Relaxed surfaces of La2Ir2Si (C2/c)

Miller indices refer to the conventional cell with roughly a = 9.9 Å, b = 5.8 Å, c = 7.8 Å, beta = 103.2°. A slab's termination, or an adsorbate's site, needn't be the most stable one. Unless it was free, the lattice is the bulk crystal's, which may come from another functional.

A (11-1) slab (12 Ir, 12 La and 6 Si atoms), relaxed in r2SCAN:
30
Lattice="5.7494 0 0 1.2251 8.573 0 0 0 27.6938" pbc="T T F"
La 2.63 5.516 7.826
Si 1.421 0.093 8.127
La 4.297 1.305 8.286
Ir 1.645 2.425 8.561
Ir 4.224 7.288 9.398
Ir 1.237 7.233 9.501
La 5.638 4.455 9.957
Ir 2.982 3.57 10.5
Si 2.846 5.987 10.953
La 1.513 0.949 11.092
La 5.569 7.538 12.15
Si 4.202 2.51 12.364
Ir 4.169 4.935 12.768
La 1.35 3.902 13.241
Ir 5.735 1.213 13.774
Ir 2.825 1.178 13.92
La 2.685 7.062 14.453
Ir 5.616 6.03 14.926
Si 5.583 8.454 15.33
La 4.215 3.426 15.544
La 1.297 1.442 16.602
Si 1.189 4.978 16.741
Ir 6.802 7.394 17.194
La 4.146 6.509 17.737
Ir 2.798 3.731 18.192
Ir 5.561 3.677 18.296
Ir 2.39 8.539 19.132
La 4.262 1.086 19.408
Si 1.389 2.299 19.567
La 1.405 5.448 19.867

A (100) slab (12 Ir, 12 La and 6 Si atoms), relaxed in r2SCAN:
30
Lattice="5.8139 0 0 0 7.7566 0 0 0 28.1989" pbc="T T F"
La 1.367 0.697 7.455
La 4.447 4.575 7.455
Ir 3.906 1.373 8.318
Ir 1.908 5.251 8.318
Si 2.51 3.142 9.344
Si 3.304 7.02 9.344
Ir 2.096 1.059 10.544
La 5.26 2.285 10.488
Ir 3.718 4.938 10.544
La 0.553 6.164 10.488
La 2.152 3.454 12.631
La 3.662 7.332 12.631
Ir 0.776 0.543 12.891
Ir 5.038 4.422 12.891
Si 5.31 2.293 14.099
Si 0.504 6.172 14.099
Ir 5.038 0.165 15.308
Ir 0.776 4.044 15.308
La 2.152 1.133 15.568
La 3.662 5.011 15.568
La 5.26 2.301 17.711
Ir 2.096 3.527 17.655
La 0.553 6.18 17.711
Ir 3.718 7.406 17.655
Si 2.51 1.445 18.855
Si 3.304 5.323 18.855
Ir 3.906 3.214 19.881
Ir 1.908 7.092 19.881
La 4.447 0.012 20.744
La 1.367 3.89 20.744

A (110) slab (12 Ir, 12 La and 6 Si atoms), relaxed in r2SCAN:
30
Lattice="5.7494 0 0 -1.5848 7.593 0 0 0 30.4195" pbc="T T F"
La 1.67 0.85 8.054
La -0.316 4.616 8.994
Ir 2.724 3.277 9.126
Si 4.227 1.53 9.834
Ir 4.173 7.253 10.14
Ir 1.311 7.118 10.274
Si 2.777 5.228 10.629
La 1.353 2.202 11.306
Ir 4.257 3.344 11.556
La -0.213 5.855 12.563
La 4.277 0.451 12.826
Ir -0.125 2.961 13.934
La 2.688 4.134 14.118
Si 1.232 1.041 14.746
Ir 1.195 6.747 15.15
Ir 4.066 6.599 15.27
Si -0.136 4.712 15.674
La 4.157 1.619 16.301
Ir 1.22 2.792 16.485
La 2.568 5.302 17.593
La -0.277 7.491 17.856
Ir 2.588 2.408 18.863
La -0.258 3.55 19.113
Si 4.068 0.525 19.791
Ir 3.949 6.227 20.146
Ir 1.087 6.093 20.28
Si 2.618 4.222 20.586
Ir 4.121 2.475 21.293
La 1.412 1.137 21.425
La -0.575 4.902 22.365

A (31-1) slab (16 Ir, 16 La and 8 Si atoms), relaxed in r2SCAN:
40
Lattice="8.6601 0 0 3.9437 8.8551 0 0 0 26.9753" pbc="T T F"
Ir 4.353 0.097 8.252
La 6.932 0.656 8.723
La 3.964 2.86 8.76
La 8.625 5.92 8.834
Ir 5.636 5.302 8.961
Si 3.349 6.112 9.073
La 5.72 8.197 9.618
Si 9.308 2.715 9.823
Ir 6.967 3.284 9.999
Ir 2.161 4.501 10.454
Ir 8.501 8.764 10.834
Ir 8.393 1.129 11.432
Si 6.032 1.73 11.642
La 5.043 5.135 11.651
La 10.753 7.323 11.777
La 2.654 1.89 12.174
La 8.423 4.176 12.521
Si 7.409 7.591 12.608
Ir 4.979 8.044 12.762
Ir 2.537 4.633 13.398
Ir 4.985 0.571 13.578
Ir 6.487 6.015 14.213
Si 4.057 6.467 14.367
La 7.759 1.027 14.455
La 4.868 3.313 14.801
La 9.372 6.736 15.199
La 2.479 0.068 15.324
Si 10.15 3.474 15.333
Ir 7.789 4.075 15.544
Ir 2.964 5.295 16.141
Ir 5.361 0.703 16.522
Ir 9.215 1.919 16.976
Si 6.874 2.488 17.152
La 5.746 5.862 17.357
Si 8.117 7.947 17.902
Ir 5.83 8.757 18.015
La 11.5 8.138 18.141
La 3.558 2.343 18.215
La 9.25 4.548 18.252
Ir 3.169 5.107 18.723
